Relaxed structures: Fm-3m Pt(100) on P42/mnm CrO2(100)

5 cells of Pt(100) on 3 of CrO2(100), with [011] along [001]; the film is strained by +4.7% and −5.0% in the plane and −0.4% along its normal. The learned potential PET-MAD placed the film on the substrate, for up to three pairs of terminations. DFT then relaxed up to 6 Å on each side of the interface, with the rest of the substrate held and the rest of the film rigid, and the same atoms of each slab alone.

The interface (Cr18O36Pt30), relaxed in r2SCAN+rVV10:
84
Lattice="2.9141 0 0 0 13.2188 0 0 0 38.4" pbc="T T F"
O 0 1.333 7.048
O 0 5.74 7.048
O 0 10.146 7.048
Cr 1.457 2.203 7.917
Cr 1.457 6.609 7.917
Cr 1.457 11.016 7.917
O 0 3.073 8.787
O 0 7.479 8.787
O 0 11.885 8.787
O 1.457 0.87 9.251
O 1.457 5.276 9.251
O 1.457 9.682 9.251
Cr 0 0 10.121
Cr 0 4.406 10.121
Cr 0 8.812 10.121
O 1.457 3.537 10.99
O 1.457 7.943 10.99
O 1.457 12.349 10.99
O 0 1.333 11.454
O 0 5.74 11.454
O 0 10.146 11.454
Cr 1.457 2.203 12.324
Cr 1.457 6.609 12.324
Cr 1.457 11.016 12.324
O 0 3.073 13.193
O 0 7.479 13.193
O 0 11.885 13.193
O 1.457 0.87 13.657
O 1.457 5.276 13.657
O 1.457 9.682 13.657
Cr 2.911 0.008 14.5
Cr 2.911 4.391 14.519
Cr 2.911 8.797 14.502
O 1.455 12.353 15.344
O 1.457 3.518 15.396
O 1.456 7.929 15.379
O 2.912 10.139 15.844
O 0 1.315 15.912
O 0.004 5.71 15.908
Cr 1.453 11.04 16.637
Cr 1.456 2.203 16.741
Cr 1.461 6.613 16.707
O 2.91 11.942 17.502
O 0.006 3.105 17.632
O 0 7.522 17.582
O 1.448 9.792 18.082
O 1.447 0.953 18.224
O 1.474 5.364 18.218
Cr 2.894 8.83 18.79
Cr 2.886 13.108 18.841
Cr 0.021 4.381 18.896
O 1.433 12.22 19.737
O 1.438 8.166 19.823
O 1.501 3.623 20.005
Pt 1.754 2.223 21.545
Pt 1.763 4.946 21.573
Pt 1.659 12.854 21.618
Pt 1.646 7.516 21.682
Pt 1.748 10.194 21.699
Pt 0.069 0.955 23.553
Pt 0.195 3.576 23.588
Pt 0.07 6.211 23.589
Pt 0.147 8.868 23.646
Pt 0.146 11.527 23.625
Pt 1.572 2.261 25.539
Pt 1.569 4.901 25.539
Pt 1.545 12.846 25.54
Pt 1.553 7.546 25.558
Pt 1.588 10.199 25.562
Pt 0.122 0.941 27.483
Pt 0.122 3.585 27.483
Pt 0.122 6.229 27.483
Pt 0.122 8.872 27.483
Pt 0.122 11.516 27.483
Pt 1.58 2.261 29.432
Pt 1.58 4.905 29.432
Pt 1.58 7.549 29.432
Pt 1.58 10.193 29.432
Pt 1.58 12.836 29.432
Pt 0.124 0.941 31.341
Pt 0.124 3.585 31.341
Pt 0.124 6.228 31.341
Pt 0.124 8.872 31.341
Pt 0.124 11.516 31.341

The strained slab of Fm-3m Pt(100) alone (Pt30), relaxed in r2SCAN+rVV10:
30
Lattice="2.9141 0 0 0 13.2188 0 0 0 23.04" pbc="T T F"
Pt 1.747 2.191 6.688
Pt 1.746 4.835 6.689
Pt 1.747 7.479 6.689
Pt 1.747 10.123 6.689
Pt 1.746 12.766 6.688
Pt 0.288 0.866 8.595
Pt 0.287 3.511 8.595
Pt 0.287 6.154 8.595
Pt 0.288 8.798 8.596
Pt 0.288 11.441 8.595
Pt 1.743 2.188 10.544
Pt 1.743 4.833 10.545
Pt 1.743 7.476 10.545
Pt 1.744 10.12 10.545
Pt 1.743 12.763 10.545
Pt 0.289 0.867 12.493
Pt 0.289 3.511 12.493
Pt 0.289 6.155 12.493
Pt 0.289 8.799 12.493
Pt 0.289 11.443 12.493
Pt 1.747 2.188 14.443
Pt 1.747 4.832 14.443
Pt 1.747 7.475 14.443
Pt 1.747 10.119 14.443
Pt 1.747 12.763 14.443
Pt 0.291 0.867 16.352
Pt 0.291 3.511 16.352
Pt 0.291 6.155 16.352
Pt 0.291 8.799 16.352
Pt 0.291 11.442 16.352
